Relaxed surfaces of La7Mo7O30 (R-3)

Miller indices refer to the conventional cell with roughly a = 17.3 Å, c = 6.9 Å. A slab's termination, or an adsorbate's site, needn't be the most stable one. Unless it was free, the lattice is the bulk crystal's, which may come from another functional.

A (12-32) slab with O added as an adsorbate (21 La, 21 Mo and 91 O atoms, net moment 7 μB), relaxed in r2SCAN+U with the first 38 atoms held:
133
Lattice="10.8743 0 0 -2.8957 18.183 0 0 0 25.9865" pbc="T T F"
O 3.153 2.539 6.5
O -0.531 4.531 6.957
O 6.984 7.249 7.216
O 2.259 0.078 7.54
O 4.955 10.444 7.767
O 1.008 12.07 7.847
O 0.685 2.27 7.879
O 5.634 17.311 7.872
Mo 3 1.749 7.989
O 7.728 13.43 8.008
O -1.004 15.053 8.004
O 0.464 9.315 8.08
O 4.642 0.996 8.245
O 9.596 7.101 8.214
O 4.311 7.354 8.224
Mo -0.506 3.57 8.352
O 4.491 14.816 8.42
La 7.107 11.085 8.531
O 8.602 3.124 8.571
Mo 7.921 7.366 8.631
La 3.409 12.559 8.594
La 0.806 16.776 8.734
Mo 4.067 9.096 8.829
La 0.042 0.176 9.01
La 7.01 1.327 8.966
Mo 0.458 10.844 8.969
Mo 8.461 14.665 8.99
O 3.192 3.334 9.111
O 2.576 10.434 9.229
Mo 4.922 16.33 9.209
La 4.539 5.308 9.307
O -1.318 11.193 9.264
O 3.274 17.12 9.315
O 5.606 12.477 9.443
La 0.75 7.233 9.46
O 7.602 8.913 9.541
O 0.092 4.737 9.609
O 7.114 15.827 9.574
O 7.276 6.085 9.73
O 1.814 14.335 9.934
O 2.209 0.988 10.007
O -1.168 16.66 10.032
O 8.64 0.257 10.119
O 6.145 3.591 10.234
O -0.336 2.199 10.325
O 2.886 8.091 10.384
O 4.911 10.021 10.454
O -2.046 13.889 10.525
O 0.898 11.852 10.635
O 0.287 9.268 10.688
O 5.936 1.11 10.939
O 2.55 5.55 10.869
O 3.534 12.568 10.905
O 5.028 16.011 11.033
O -0.997 7.01 11.117
O 7.149 11.294 11.122
La 1.69 3.139 11.17
O 1.011 17.264 11.241
O 4.924 6.606 11.267
Mo 5.49 12.034 11.274
La 8.616 4.895 11.401
Mo -0.69 17.781 11.524
O -2.784 17.887 11.478
Mo 1.84 13.601 11.574
Mo 9.485 1.152 11.72
La 2.523 10.166 11.689
La -1.329 11.825 11.725
La 6.393 8.641 11.818
O 8.041 2.636 11.946
Mo 5.837 2.729 11.851
Mo 3.244 6.848 12.012
O 4.122 3.247 12.082
O 5.821 13.546 12.147
Mo -0.529 8.486 12.246
O 0.187 13.841 12.27
La 7.142 15.786 12.274
O 8.663 9.353 12.424
La 3.373 17.35 12.369
O 2.251 1.172 12.486
O 1.579 7.71 12.544
O 2.731 14.814 12.548
O -0.271 4.668 12.763
O 4.813 11.199 12.786
O 4.179 8.514 12.874
O 8.426 0.076 12.991
O 7.426 6.598 12.973
O 0.156 10.393 13.039
O 2.233 12.273 13.026
O -1.018 16.899 13.134
O 10.471 2.027 13.176
O 6.396 3.984 13.168
O 5.834 1.475 13.358
O 3.321 5.971 13.569
O 8.441 14.379 13.617
O -0.611 7.896 13.973
O 8.759 11.836 13.984
O 5.067 15.754 14.031
O 1.839 3.448 14.065
La 4.198 13.269 14.104
O 6.285 9.342 14.243
O 2.531 9.9 14.183
La 7.977 2.238 14.387
Mo 0.216 4.151 14.429
La -0.39 14.877 14.364
La 1.124 0.937 14.496
La 4.368 3.771 14.512
O 2.129 17.341 14.505
Mo 4.503 9.595 14.601
Mo 1.073 11.285 14.61
O 8.671 4.692 14.7
Mo 7.458 6.019 14.683
La 1.54 7.899 14.985
La 8.786 9.64 14.976
O 7.346 17.421 14.993
O 3.445 1.437 15.226
O 0.95 13.001 15.199
O 6.285 13.442 15.154
O 5.904 5.52 15.341
Mo 7.974 12.924 15.282
Mo 5.639 16.921 15.312
O 0.641 5.582 15.357
O 4.44 11.159 15.416
O -0.417 2.881 15.538
O 7.393 0.131 15.555
Mo 5.069 0.641 15.57
O 5.908 2.341 15.741
O 8.027 7.338 15.671
O 4.01 8.372 15.734
O 0.267 9.865 15.688
O -1.786 14.009 16.125
O 7.888 11.487 16.319
O 5.622 16.058 16.761
O 4.889 0.031 17.132

A (12-32) slab with O added as an adsorbate (21 La, 21 Mo and 91 O atoms, net moment 7 μB), relaxed in r2SCAN+U with the first 38 atoms held:
133
Lattice="10.8743 0 0 -2.8957 18.183 0 0 0 25.9865" pbc="T T F"
O 3.153 2.539 6.5
O -0.531 4.531 6.957
O 6.984 7.249 7.216
O 2.259 0.078 7.54
O 4.955 10.444 7.767
O 1.008 12.07 7.847
O 0.685 2.27 7.879
O 5.634 17.311 7.872
Mo 3 1.749 7.989
O 7.728 13.43 8.008
O -1.004 15.053 8.004
O 0.464 9.315 8.08
O 4.642 0.996 8.245
O 9.596 7.101 8.214
O 4.311 7.354 8.224
Mo -0.506 3.57 8.352
O 4.491 14.816 8.42
La 7.107 11.085 8.531
O 8.602 3.124 8.571
Mo 7.921 7.366 8.631
La 3.409 12.559 8.594
La 0.806 16.776 8.734
Mo 4.067 9.096 8.829
La 0.042 0.176 9.01
La 7.01 1.327 8.966
Mo 0.458 10.844 8.969
Mo 8.461 14.665 8.99
O 3.192 3.334 9.111
O 2.576 10.434 9.229
Mo 4.922 16.33 9.209
La 4.539 5.308 9.307
O -1.318 11.193 9.264
O 3.274 17.12 9.315
O 5.606 12.477 9.443
La 0.75 7.233 9.46
O 7.602 8.913 9.541
O 0.092 4.737 9.609
O 7.114 15.827 9.574
O 7.286 6.085 9.735
O 2.197 0.992 10.003
O 1.742 14.399 9.96
O -1.172 16.662 10.017
O 8.633 0.246 10.124
O 6.14 3.592 10.226
O -0.346 2.188 10.324
O 2.885 8.096 10.394
O 4.93 9.989 10.444
O 0.897 11.838 10.632
O -2.065 13.933 10.555
O 0.301 9.275 10.729
O 5.926 1.109 10.934
O 2.545 5.561 10.887
O 3.465 12.627 10.932
O 7.236 11.243 11.032
O 5.017 16.002 11.031
O -0.96 6.991 11.137
La 1.675 3.126 11.174
Mo 5.507 11.972 11.247
O 0.992 17.262 11.242
O 4.927 6.635 11.278
La 8.615 4.861 11.4
Mo -0.715 17.776 11.528
O -2.788 17.862 11.486
Mo 1.861 13.616 11.563
Mo 9.482 1.129 11.728
La 2.58 10.195 11.68
La -1.403 11.873 11.707
Mo 5.827 2.728 11.845
La 6.441 8.69 11.805
O 8.037 2.621 11.932
Mo 3.253 6.854 12.006
O 4.116 3.262 12.072
Mo -0.52 8.468 12.244
La 7.132 15.632 12.23
O 5.889 13.515 12.273
O 0.198 13.765 12.305
O 8.688 9.333 12.438
La 3.362 17.35 12.365
O 2.244 1.172 12.483
O 1.628 7.774 12.576
O 2.682 14.828 12.592
O -0.244 4.656 12.738
O 4.821 11.154 12.804
O 4.199 8.554 12.902
O 8.397 0.108 13.014
O 7.437 6.593 12.956
O 0.122 10.482 13.082
O 2.23 12.247 13.098
O 10.484 2.026 13.162
O 6.402 3.981 13.151
O -1.004 16.905 13.157
O 5.808 1.482 13.351
O 3.314 5.999 13.582
O 8.534 14.339 13.612
O -0.559 7.897 13.976
O 8.701 11.783 13.988
La 4.369 13.256 14.042
O 5.137 15.748 14.025
O 1.843 3.445 14.071
O 6.375 9.319 14.274
O 2.557 9.955 14.287
La -0.335 14.896 14.322
La 7.971 2.222 14.385
Mo 0.214 4.139 14.415
La 1.129 0.93 14.504
La 4.373 3.755 14.508
Mo 1.103 11.197 14.532
O 2.102 17.339 14.501
Mo 4.606 9.598 14.593
O 8.689 4.675 14.652
Mo 7.474 6.005 14.659
La 1.607 7.832 14.985
La 8.819 9.623 15.014
O 7.328 17.502 15.071
O 3.445 1.443 15.233
O 5.922 5.504 15.324
O 0.638 5.573 15.348
O 0.78 12.736 15.303
Mo 8.069 12.918 15.328
O 6.39 13.453 15.272
Mo 5.638 16.934 15.321
O 4.546 11.149 15.426
O 7.348 0.113 15.543
O -0.424 2.875 15.526
Mo 5.062 0.63 15.575
O 5.906 2.333 15.739
O 8.054 7.309 15.658
O 4.077 8.373 15.713
O 0.319 9.804 15.66
O -1.674 14.048 16.101
O 8.061 11.504 16.402
O 5.598 16.068 16.767
O 4.873 0.02 17.135

A (12-32) slab with O added as an adsorbate (21 La, 21 Mo and 91 O atoms, net moment 7 μB), relaxed in r2SCAN+U with the first 38 atoms held:
133
Lattice="10.8743 0 0 -2.8957 18.183 0 0 0 25.9865" pbc="T T F"
O 3.153 2.539 6.5
O -0.531 4.531 6.957
O 6.984 7.249 7.216
O 2.259 0.078 7.54
O 4.955 10.444 7.767
O 1.008 12.07 7.847
O 0.685 2.27 7.879
O 5.634 17.311 7.872
Mo 3 1.749 7.989
O 7.728 13.43 8.008
O -1.004 15.053 8.004
O 0.464 9.315 8.08
O 4.642 0.996 8.245
O 9.596 7.101 8.214
O 4.311 7.354 8.224
Mo -0.506 3.57 8.352
O 4.491 14.816 8.42
La 7.107 11.085 8.531
O 8.602 3.124 8.571
Mo 7.921 7.366 8.631
La 3.409 12.559 8.594
La 0.806 16.776 8.734
Mo 4.067 9.096 8.829
La 0.042 0.176 9.01
La 7.01 1.327 8.966
Mo 0.458 10.844 8.969
Mo 8.461 14.665 8.99
O 3.192 3.334 9.111
O 2.576 10.434 9.229
Mo 4.922 16.33 9.209
La 4.539 5.308 9.307
O -1.318 11.193 9.264
O 3.274 17.12 9.315
O 5.606 12.477 9.443
La 0.75 7.233 9.46
O 7.602 8.913 9.541
O 0.092 4.737 9.609
O 7.114 15.827 9.574
O 7.269 6.094 9.736
O 1.764 14.363 9.933
O 2.169 1.046 9.959
O -1.223 16.673 9.997
O 8.648 0.272 10.096
O 6.178 3.622 10.288
O 10.465 2.184 10.437
O 2.883 8.087 10.392
O 4.929 9.983 10.449
O 0.895 11.829 10.634
O -2.078 13.928 10.558
O 0.294 9.259 10.735
O 5.906 1.125 10.919
O 2.559 5.553 10.888
O 3.466 12.608 10.931
O 7.23 11.235 11.033
O 5.013 16.018 11.032
La 1.747 3.099 11.145
O -0.956 6.966 11.156
Mo 5.501 11.964 11.246
O 1.025 17.189 11.159
O 4.935 6.628 11.283
La 8.541 4.898 11.43
Mo 1.85 13.598 11.545
Mo -0.705 17.774 11.514
O 7.997 17.9 11.511
La 2.576 10.185 11.681
La -1.411 11.872 11.716
Mo 9.483 1.101 11.758
La 6.442 8.681 11.814
O 8.098 2.606 11.94
Mo 5.84 2.713 11.879
Mo 3.259 6.858 12.014
O 4.13 3.231 12.118
La 7.156 15.608 12.219
Mo -0.527 8.458 12.26
O 5.872 13.516 12.264
O 0.189 13.768 12.276
La 3.257 17.303 12.281
O 8.683 9.322 12.438
O 2.179 1.186 12.489
O 1.633 7.769 12.588
O 2.67 14.812 12.583
O 4.811 11.154 12.807
O 8.41 0.104 12.859
O 4.197 8.543 12.903
O -0.449 4.647 12.959
O 7.463 6.583 13.021
O 0.117 10.475 13.086
O 2.22 12.241 13.089
O 6.44 3.969 13.178
O 5.909 1.445 13.338
O 10.396 1.91 13.276
O -1.029 16.938 13.269
O 3.313 5.98 13.574
O 8.531 14.299 13.57
O -0.562 7.894 13.993
O 8.695 11.776 13.979
La 4.359 13.268 14.033
O 5.104 15.778 14.013
O 1.842 3.455 14.074
O 6.369 9.339 14.259
O 2.565 9.975 14.286
La -0.332 14.952 14.276
La 8.017 2.309 14.431
La 1.162 0.842 14.492
La 4.361 3.801 14.54
Mo 0.261 4.175 14.534
Mo 1.101 11.214 14.526
O 2.127 17.35 14.476
Mo 4.607 9.625 14.593
Mo 7.389 6.08 14.762
O 8.515 4.724 14.968
La 1.612 7.871 15.011
La 8.819 9.651 15.034
O 7.288 17.449 15.081
O 3.487 1.457 15.204
O 6.393 13.492 15.243
O 5.781 5.62 15.328
O 0.791 12.748 15.302
Mo 8.075 12.956 15.295
Mo 5.602 16.909 15.349
O 4.558 11.173 15.43
O 7.385 0.159 15.5
Mo 5.105 0.652 15.537
O 0.722 5.608 15.456
O -0.435 2.944 15.609
O 5.923 2.377 15.709
O 7.959 7.414 15.736
O 4.083 8.403 15.718
O 0.325 9.818 15.666
O -1.675 14.096 16.062
O 8.069 11.553 16.388
O 5.504 16.049 16.797
O 4.936 0.047 17.101

A (12-32) slab (21 La, 21 Mo and 90 O atoms, net moment 7 μB), relaxed in r2SCAN+U with the first 38 atoms held:
132
Lattice="10.8743 0 0 -2.8957 18.183 0 0 0 25.9865" pbc="T T F"
O 3.153 2.539 6.5
O -0.531 4.531 6.957
O 6.984 7.249 7.216
O 2.259 0.078 7.54
O 4.955 10.444 7.767
O 1.008 12.07 7.847
O 0.685 2.27 7.879
O 5.634 17.311 7.872
Mo 3 1.749 7.989
O 7.728 13.43 8.008
O -1.004 15.053 8.004
O 0.464 9.315 8.08
O 4.642 0.996 8.245
O 9.596 7.101 8.214
O 4.311 7.354 8.224
Mo -0.506 3.57 8.352
O 4.491 14.816 8.42
La 7.107 11.085 8.531
O 8.602 3.124 8.571
Mo 7.921 7.366 8.631
La 3.409 12.559 8.594
La 0.806 16.776 8.734
Mo 4.067 9.096 8.829
La 0.042 0.176 9.01
La 7.01 1.327 8.966
Mo 0.458 10.844 8.969
Mo 8.461 14.665 8.99
O 3.192 3.334 9.111
O 2.576 10.434 9.229
Mo 4.922 16.33 9.209
La 4.539 5.308 9.307
O -1.318 11.193 9.264
O 3.274 17.12 9.315
O 5.606 12.477 9.443
La 0.75 7.233 9.46
O 7.602 8.913 9.541
O 0.092 4.737 9.609
O 7.114 15.827 9.574
O 7.262 6.091 9.734
O 1.838 14.369 9.912
O 2.169 1.05 9.963
O -1.237 16.676 9.992
O 8.634 0.268 10.098
O 6.16 3.62 10.315
O 10.449 2.185 10.439
O 2.878 8.08 10.391
O 4.927 9.979 10.452
O -2.06 13.921 10.534
O 0.922 11.833 10.639
O 0.306 9.258 10.739
O 5.883 1.111 10.908
O 2.544 5.546 10.876
O 3.497 12.59 10.945
O 7.239 11.229 11.035
O 5.024 16.006 11.03
La 1.732 3.104 11.148
O -0.976 6.97 11.139
O 1.001 17.161 11.187
O 4.92 6.61 11.285
Mo 5.516 11.949 11.256
La 8.529 4.878 11.421
Mo 1.901 13.584 11.517
Mo -0.729 17.781 11.511
O 7.976 17.901 11.5
La 2.574 10.19 11.681
Mo 9.462 1.097 11.757
La 6.418 8.656 11.802
O 8.066 2.592 11.948
Mo 5.81 2.684 11.886
La -1.48 11.973 11.872
Mo 3.237 6.85 12.01
O 4.101 3.201 12.131
Mo -0.539 8.463 12.225
O 0.249 13.782 12.215
La 7.21 15.58 12.201
O 5.935 13.483 12.299
La 3.259 17.278 12.264
O 8.658 9.311 12.436
O 2.14 1.174 12.497
O 1.602 7.753 12.577
O 2.647 14.807 12.625
O 4.829 11.129 12.817
O 8.389 0.105 12.862
O -0.463 4.638 12.933
O 4.169 8.522 12.888
O 7.445 6.547 13.009
O 0.045 10.494 13.128
O 2.222 12.218 13.099
O 6.395 3.911 13.216
O -2.084 14.092 13.185
O -1.111 16.906 13.248
O 5.872 1.38 13.329
O 10.365 1.914 13.274
O 3.287 5.963 13.566
O -0.589 7.899 13.969
O 5.117 15.752 14.011
O 1.805 3.449 14.077
La 4.44 13.216 14.108
La -0.003 15.092 14.148
O 8.558 11.765 14.195
O 6.34 9.262 14.269
O 2.537 9.955 14.283
La 7.97 2.259 14.437
O 1.954 17.278 14.423
La 1.104 0.829 14.506
Mo 0.215 4.158 14.525
Mo 1.095 11.231 14.535
La 4.324 3.796 14.551
Mo 4.578 9.562 14.595
Mo 7.383 6.055 14.755
O 8.507 4.689 14.943
La 8.832 9.651 14.898
Mo 8.043 13.544 14.938
La 1.56 7.867 15.008
O 7.183 17.563 15.146
O 3.426 1.441 15.178
O 5.779 5.595 15.336
O 0.818 12.771 15.313
O 0.668 5.594 15.445
O 6.323 13.303 15.434
Mo 5.537 16.896 15.354
O 7.238 0.084 15.452
Mo 5.024 0.601 15.492
O 4.535 11.085 15.465
O -0.465 2.92 15.608
O 5.856 2.317 15.7
O 7.966 7.388 15.717
O 4.033 8.328 15.699
O 0.299 9.83 15.674
O -1.629 14.62 15.747
O 5.441 16.036 16.803
O 1.945 18.17 17.05

A (12-32) slab with O2H added as an adsorbate (1 H, 21 La, 21 Mo and 92 O atoms, net moment 8 μB), relaxed in r2SCAN+U with the first 38 atoms held:
135
Lattice="10.8743 0 0 -2.8957 18.183 0 0 0 25.9865" pbc="T T F"
O 3.153 2.539 6.5
O -0.531 4.531 6.957
O 6.984 7.249 7.216
O 2.259 0.078 7.54
O 4.955 10.444 7.767
O 1.008 12.07 7.847
O 0.685 2.27 7.879
O 5.634 17.311 7.872
Mo 3 1.749 7.989
O 7.728 13.43 8.008
O -1.004 15.053 8.004
O 0.464 9.315 8.08
O 4.642 0.996 8.245
O 9.596 7.101 8.214
O 4.311 7.354 8.224
Mo -0.506 3.57 8.352
O 4.491 14.816 8.42
La 7.107 11.085 8.531
O 8.602 3.124 8.571
Mo 7.921 7.366 8.631
La 3.409 12.559 8.594
La 0.806 16.776 8.734
Mo 4.067 9.096 8.829
La 0.042 0.176 9.01
La 7.01 1.327 8.966
Mo 0.458 10.844 8.969
Mo 8.461 14.665 8.99
O 3.192 3.334 9.111
O 2.576 10.434 9.229
Mo 4.922 16.33 9.209
La 4.539 5.308 9.307
O -1.318 11.193 9.264
O 3.274 17.12 9.315
O 5.606 12.477 9.443
La 0.75 7.233 9.46
O 7.602 8.913 9.541
O 0.092 4.737 9.609
O 7.114 15.827 9.574
O 7.334 6.087 9.756
O 2.211 0.978 10.011
O 1.743 14.405 9.969
O -1.184 16.658 10.015
O 8.584 0.159 10.084
O -0.338 2.208 10.308
O 6.124 3.617 10.301
O 2.874 8.091 10.377
O 4.93 9.997 10.444
O -2.013 13.882 10.507
O 0.899 11.862 10.627
O 0.277 9.249 10.687
O 5.853 1.093 10.913
O 2.546 5.567 10.87
O 3.49 12.692 10.927
O 4.941 15.918 11.039
O 7.242 11.258 11.068
La 1.643 3.124 11.166
O 0.98 17.244 11.249
O 4.929 6.614 11.253
O -0.894 7.029 11.304
Mo 5.515 12.022 11.265
La 8.567 4.736 11.426
O -2.794 17.836 11.504
Mo -0.732 17.752 11.533
Mo 1.847 13.593 11.559
Mo 9.449 1.089 11.736
La 2.57 10.179 11.704
La -1.345 11.868 11.699
La 6.386 8.694 11.804
O 7.961 2.551 11.946
Mo 5.774 2.67 11.866
Mo 3.26 6.858 12
O 4.066 3.183 12.124
La 6.923 15.869 12.248
Mo -0.524 8.522 12.277
O 5.872 13.494 12.328
O 0.165 13.763 12.319
La 3.335 17.322 12.349
O 8.756 9.336 12.365
O 2.129 1.141 12.495
O 1.604 7.774 12.564
O -0.315 4.536 12.713
O 2.493 14.861 12.696
O 4.798 11.148 12.83
O 7.414 6.557 12.949
O 4.211 8.499 12.866
O 0.262 10.305 12.993
O 2.237 12.248 13.022
O 5.488 18.021 13.059
O 6.34 3.888 13.217
O -0.976 16.84 13.158
O 5.796 1.362 13.36
O 10.291 1.964 13.439
O 8.501 14.327 13.503
O 3.306 5.977 13.557
O -0.579 7.93 13.988
O 1.803 3.402 14.065
O 8.93 11.763 14.053
La 4.303 13.169 14.117
O 4.996 15.61 14.084
O 6.369 9.345 14.24
O 2.601 9.926 14.212
La 0.262 15.073 14.237
La 7.944 2.127 14.389
Mo 0.182 4.104 14.435
La 1.012 0.863 14.518
La 4.322 3.73 14.538
O 1.908 17.185 14.497
Mo 4.587 9.615 14.59
Mo 1.134 11.281 14.587
O 8.636 4.641 14.66
Mo 7.454 5.994 14.662
Mo 8.217 13.25 14.932
La 1.638 7.87 14.967
O 7.241 17.33 15.084
O 3.376 1.368 15.196
La 8.848 9.659 15.196
O 1.118 12.997 15.226
O 6.496 13.431 15.225
O 5.899 5.507 15.327
O 0.634 5.605 15.251
Mo 5.519 16.849 15.32
O 7.221 0.033 15.531
Mo 4.971 0.555 15.548
O 4.556 11.13 15.491
O 8.056 7.317 15.641
O 5.803 2.248 15.747
O -0.392 2.976 15.69
O 4.09 8.35 15.683
O 0.359 9.835 15.662
O -1.465 14.037 15.97
O 7.957 11.691 16.452
O 5.457 16.016 16.787
H -1.139 12.167 17.024
O -1.644 11.332 17.064
O 1.866 18.136 17.108

A (12-32) slab with O2H added as an adsorbate (1 H, 21 La, 21 Mo and 92 O atoms, net moment 8 μB), relaxed in r2SCAN+U with the first 38 atoms held:
135
Lattice="10.8743 0 0 -2.8957 18.183 0 0 0 25.9865" pbc="T T F"
O 3.153 2.539 6.5
O -0.531 4.531 6.957
O 6.984 7.249 7.216
O 2.259 0.078 7.54
O 4.955 10.444 7.767
O 1.008 12.07 7.847
O 0.685 2.27 7.879
O 5.634 17.311 7.872
Mo 3 1.749 7.989
O 7.728 13.43 8.008
O -1.004 15.053 8.004
O 0.464 9.315 8.08
O 4.642 0.996 8.245
O 9.596 7.101 8.214
O 4.311 7.354 8.224
Mo -0.506 3.57 8.352
O 4.491 14.816 8.42
La 7.107 11.085 8.531
O 8.602 3.124 8.571
Mo 7.921 7.366 8.631
La 3.409 12.559 8.594
La 0.806 16.776 8.734
Mo 4.067 9.096 8.829
La 0.042 0.176 9.01
La 7.01 1.327 8.966
Mo 0.458 10.844 8.969
Mo 8.461 14.665 8.99
O 3.192 3.334 9.111
O 2.576 10.434 9.229
Mo 4.922 16.33 9.209
La 4.539 5.308 9.307
O -1.318 11.193 9.264
O 3.274 17.12 9.315
O 5.606 12.477 9.443
La 0.75 7.233 9.46
O 7.602 8.913 9.541
O 0.092 4.737 9.609
O 7.114 15.827 9.574
O 7.308 6.065 9.724
O 2.191 1.01 9.997
O 1.713 14.444 9.982
O -1.176 16.677 10.03
O 8.634 0.213 10.114
O 10.511 2.198 10.35
O 6.13 3.581 10.272
O 2.888 8.096 10.388
O 4.928 10.003 10.445
O -2.03 13.898 10.519
O 0.914 11.883 10.621
O 0.294 9.296 10.705
O 5.935 1.091 10.937
O 2.589 5.559 10.86
O 3.488 12.735 10.922
O 4.947 15.958 11.037
O 7.232 11.253 11.055
La 1.701 3.157 11.154
O 4.959 6.621 11.243
O -0.951 7.011 11.156
O 1.004 17.306 11.222
Mo 5.512 12.012 11.259
La 8.64 4.894 11.407
Mo -0.709 17.782 11.531
O -2.796 17.865 11.497
Mo 1.821 13.603 11.56
Mo 9.468 1.126 11.728
La 2.561 10.187 11.695
La -1.34 11.776 11.701
La 6.457 8.721 11.815
Mo 5.827 2.693 11.866
O 8.018 2.61 11.967
Mo 3.3 6.88 12.003
O 4.111 3.195 12.117
La 6.97 15.817 12.201
Mo -0.47 8.489 12.284
O 5.89 13.519 12.32
O 0.143 13.746 12.335
La 3.315 17.328 12.381
O 2.167 1.186 12.478
O 8.717 9.356 12.471
O 1.614 7.735 12.556
O 2.474 14.878 12.701
O -0.277 4.627 12.776
O 4.794 11.171 12.808
O 4.225 8.495 12.87
O 5.533 18.135 12.931
O 7.442 6.572 12.961
O 2.25 12.265 13.015
O 0.177 10.414 13.091
O -0.932 16.908 13.15
O 10.368 1.967 13.246
O 6.366 3.91 13.221
O 5.829 1.381 13.367
O 3.338 5.962 13.549
O 8.503 14.514 13.623
O -0.556 7.928 14.02
O 8.776 11.897 13.993
O 1.817 3.43 14.081
La 4.289 13.221 14.076
O 5.039 15.706 14.065
O 2.603 9.922 14.17
O 6.354 9.378 14.252
La 0.198 15.011 14.278
La 7.954 2.227 14.393
La 1.083 0.915 14.507
La 4.344 3.806 14.525
Mo 0.212 4.16 14.461
O 1.939 17.253 14.505
Mo 4.581 9.64 14.59
Mo 1.18 11.306 14.617
O 8.667 4.696 14.718
Mo 7.48 6.05 14.686
La 1.634 7.91 14.986
La 8.901 9.71 15.021
Mo 8.155 13.326 14.98
O 7.256 17.46 15.077
O 3.403 1.433 15.209
O 1.181 13.05 15.236
O 5.92 5.552 15.333
O 6.439 13.543 15.274
Mo 5.565 16.902 15.338
O 0.665 5.593 15.366
O 7.271 0.085 15.482
Mo 5.007 0.62 15.534
O 4.524 11.178 15.454
O -0.419 2.904 15.58
O 8.057 7.387 15.647
O 5.856 2.312 15.727
O 4.084 8.395 15.705
O 0.433 9.859 15.699
O -1.443 14.026 16.007
O 7.959 11.775 16.435
O 5.509 16.083 16.811
O -1.597 11.391 16.909
H -1.108 12.24 16.892
O 4.841 0.028 17.103

A (12-32) slab with O2H added as an adsorbate (1 H, 21 La, 21 Mo and 92 O atoms, net moment 8 μB), relaxed in r2SCAN+U with the first 38 atoms held:
135
Lattice="10.8743 0 0 -2.8957 18.183 0 0 0 25.9865" pbc="T T F"
O 3.153 2.539 6.5
O -0.531 4.531 6.957
O 6.984 7.249 7.216
O 2.259 0.078 7.54
O 4.955 10.444 7.767
O 1.008 12.07 7.847
O 0.685 2.27 7.879
O 5.634 17.311 7.872
Mo 3 1.749 7.989
O 7.728 13.43 8.008
O -1.004 15.053 8.004
O 0.464 9.315 8.08
O 4.642 0.996 8.245
O 9.596 7.101 8.214
O 4.311 7.354 8.224
Mo -0.506 3.57 8.352
O 4.491 14.816 8.42
La 7.107 11.085 8.531
O 8.602 3.124 8.571
Mo 7.921 7.366 8.631
La 3.409 12.559 8.594
La 0.806 16.776 8.734
Mo 4.067 9.096 8.829
La 0.042 0.176 9.01
La 7.01 1.327 8.966
Mo 0.458 10.844 8.969
Mo 8.461 14.665 8.99
O 3.192 3.334 9.111
O 2.576 10.434 9.229
Mo 4.922 16.33 9.209
La 4.539 5.308 9.307
O -1.318 11.193 9.264
O 3.274 17.12 9.315
O 5.606 12.477 9.443
La 0.75 7.233 9.46
O 7.602 8.913 9.541
O 0.092 4.737 9.609
O 7.114 15.827 9.574
O 7.301 6.066 9.722
O 2.194 1.01 9.99
O 1.825 14.429 10.019
O -1.173 16.668 10.042
O 8.651 0.216 10.107
O 10.5 2.215 10.347
O 6.123 3.563 10.286
O 2.877 8.061 10.376
O 4.895 9.976 10.455
O -2.007 13.874 10.496
O 0.896 11.866 10.629
O 0.303 9.312 10.734
O 2.577 5.522 10.884
O 3.595 12.598 10.904
O 5.962 1.066 10.957
O 4.927 15.958 11.04
O 7.128 11.286 11.091
La 1.71 3.12 11.155
O -0.945 7.009 11.155
O 1.023 17.308 11.21
O 4.937 6.615 11.252
Mo 5.484 12.099 11.297
La 8.646 4.886 11.393
Mo -0.691 17.757 11.545
O -2.777 17.911 11.49
Mo 1.744 13.544 11.567
Mo 9.468 1.145 11.724
La 2.593 10.16 11.669
La -1.338 11.789 11.702
La 6.426 8.691 11.823
Mo 5.829 2.663 11.879
O 8.017 2.613 11.983
Mo 3.264 6.841 12.008
O 4.113 3.167 12.134
O 5.864 13.579 12.183
La 6.943 15.975 12.22
Mo -0.493 8.496 12.284
O 8.694 9.344 12.421
La 3.285 17.254 12.414
O 2.194 1.16 12.494
O 0.075 13.731 12.467
O 1.619 7.709 12.551
O -0.289 4.625 12.784
O 4.852 11.191 12.781
O 7.454 6.557 12.948
O 4.228 8.496 12.885
O 2.427 14.85 12.911
O 5.548 18.104 12.9
O 2.273 12.192 12.985
O -0.927 16.863 13.129
O 10.378 1.967 13.243
O 6.357 3.886 13.241
O 0.058 10.465 13.199
O 5.838 1.35 13.386
O 3.342 5.956 13.57
O 8.279 14.563 13.616
O 8.471 11.873 13.842
O -0.555 7.923 14.009
O 1.813 3.423 14.077
O 2.573 9.861 14.136
O 5.017 15.706 14.111
La 4.081 13.265 14.179
O 6.334 9.355 14.273
La 0.392 15.011 14.31
La 7.951 2.232 14.407
La 1.092 0.916 14.515
La 4.351 3.821 14.531
Mo 0.205 4.145 14.462
Mo 4.561 9.582 14.597
O 1.929 17.256 14.55
O 8.673 4.698 14.737
Mo 7.501 6.066 14.685
Mo 1.248 11.283 14.654
Mo 8.055 13.307 14.889
La 1.613 7.882 15.014
La 8.93 9.779 15.016
O 7.256 17.46 15.061
O 3.406 1.448 15.232
O 5.938 5.577 15.331
O 1.544 13.023 15.282
O 6.352 13.478 15.294
O 0.657 5.574 15.375
O 4.436 11.143 15.415
Mo 5.571 16.9 15.371
O 7.285 0.088 15.501
Mo 5.012 0.64 15.555
O -0.419 2.881 15.58
O 8.083 7.416 15.621
O 5.866 2.328 15.738
O 4.057 8.36 15.732
O 0.486 9.848 15.741
O -1.405 13.866 15.853
O 7.981 11.687 16.38
H -1.149 12.315 16.823
O -1.565 11.427 16.916
O 5.539 16.097 16.853
O 4.861 0.062 17.13
